Relaxed surfaces of CuAu4 (R-3m)

Miller indices refer to the conventional cell with roughly a = 2.9 Å, c = 34.3 Å. A slab's termination, or an adsorbate's site, needn't be the most stable one. Unless it was free, the lattice is the bulk crystal's, which may come from another functional.

A (0001) slab (4 Au and 1 Cu atoms), relaxed in r2SCAN:
5
Lattice="2.8886 0 0 -1.4443 2.5016 0 0 0 23.2088" pbc="T T F"
Au 0 0 7.078
Au 1.444 0.834 9.55
Cu 0 1.668 11.604
Au 0 0 13.659
Au 1.444 0.834 16.131

A (01-15) slab (24 Au and 6 Cu atoms), relaxed in r2SCAN:
30
Lattice="2.8886 0 0 1.4443 12.1466 0 0 0 26.1222" pbc="T T F"
Au 1.454 0.516 7.135
Au 2.899 3.072 7.121
Au 1.455 5.603 7.154
Au 2.9 8.15 7.197
Cu 1.455 10.363 7.355
Au 1.449 2.261 9.531
Cu 2.895 9.581 9.485
Au 1.449 11.835 9.507
Au 2.894 4.796 9.552
Au 1.45 7.357 9.613
Au 2.888 10.912 11.803
Au 2.889 1.364 11.876
Au 1.444 3.931 11.91
Cu 1.443 8.705 11.882
Au 2.889 6.494 11.969
Au 1.445 0.488 14.212
Au 2.889 3.054 14.246
Cu 2.889 7.86 14.24
Au 1.444 10.071 14.154
Au 1.445 5.653 14.319
Au 2.883 9.207 16.509
Au 1.439 2.158 16.591
Au 2.884 4.73 16.615
Cu 1.438 6.984 16.637
Au 1.439 11.769 16.57
Cu 2.878 6.202 18.767
Au 1.433 8.415 18.925
Au 2.879 1.347 19.001
Au 1.435 3.902 18.987
Au 2.878 10.962 18.968

A (01-18) slab (24 Au and 6 Cu atoms), relaxed in r2SCAN:
30
Lattice="2.8886 0 0 0 13.2158 0 0 0 26.6756" pbc="T T F"
Au 0 6.115 7.28
Au 1.444 8.529 7.602
Cu 0 10.602 8.135
Au 1.444 12.79 8.268
Au 0 1.97 8.632
Au 1.444 4.404 8.961
Au 0 7.235 9.858
Cu 1.444 9.442 10.117
Au 0 11.642 10.538
Au 1.444 0.919 10.977
Au 0 3.437 11.279
Au 1.444 5.894 11.876
Cu 0 8.103 12.332
Au 1.444 10.314 12.626
Au 0 12.849 13.166
Au 1.444 2.218 13.51
Au 0 4.752 14.05
Cu 1.444 6.964 14.344
Au 0 9.173 14.799
Au 1.444 11.63 15.397
Au 0 0.932 15.698
Au 1.444 3.425 16.138
Cu 0 5.625 16.558
Au 1.444 7.832 16.817
Au 0 10.663 17.715
Au 1.444 13.096 18.043
Au 0 2.277 18.408
Cu 1.444 4.465 18.541
Au 0 6.537 19.074
Au 1.444 8.952 19.396
